Computed properties of NaMnF3 (Pm-3m)

NaMnF3 was derived from RbVF3 (Pm-3m; itself a randomly generated crystal) by replacing V by Mn, then replacing Rb by Na.

How was it computed?
VASP relaxed the cell in PBEsol, with PBE PAW potentials (F, Na_pv, Mn_pv), a 520 eV cutoff, Gaussian smearing of 0.1 eV. A copy was also relaxed with the machine-learned potential MACE-MPA-0.

Computing times, on virtual CPUs of a shared server
Method | k-points | One run
PBEsol (VASP) | 7×7×7 | 2.9 min on 1 CPU
MACE-MPA-0 | n/a | under 1 s on 1 CPU
One run is the wall time to compute the 10-atom cell from scratch, at fixed geometry with those k-points, plus any analysis of its bands, orbitals and charges, which differs between methods.

A machine-learned potential finds that this structure, once disturbed, distorts and gains at least 96 meV per atom. The formation energy's elemental references include antiferromagnetic fcc Mn. Bulk NaMnF3 was computed with one antiparallel order, which can lower its symmetry. At its relaxed geometry under PBEsol, the parallel order ends about 105 meV per magnetic atom higher, and no other order was tried.

Where are the atoms?
{"space_group": "Pm-3m (No. 221)", "abc_angstrom": [4.115, 4.115, 4.115], "angles": [90, 90, 90], "sites": [["F", "3c", 0, 0.5, 0.5], ["Mn", "1b", 0.5, 0.5, 0.5], ["Na", "1a", 0, 0, 0]]}

What is known of its stability?
At 0 K, MACE-MPA-0 finds it unstable, with imaginary vibration at the zone centre (down to 125i cm⁻¹).

What does the calculation predict?
Property | PBEsol | MACE-MPA-0
Band gap (eV) | 1.03 | n/a
Formation energy (eV/atom) | −2.393 | n/a
Volume per atom (Å³) | 13.93 | 14.93
Bulk modulus (GPa) | n/a | 62
Harmonic-mean electron mass (m_e) | 0.544 | n/a

In PBEsol the gap is indirect; the valence edge is mainly Mn d; the conduction edge is mainly Na s, F s and Mn s. In GPAW, PBEsol gives a band gap of 0.86 eV.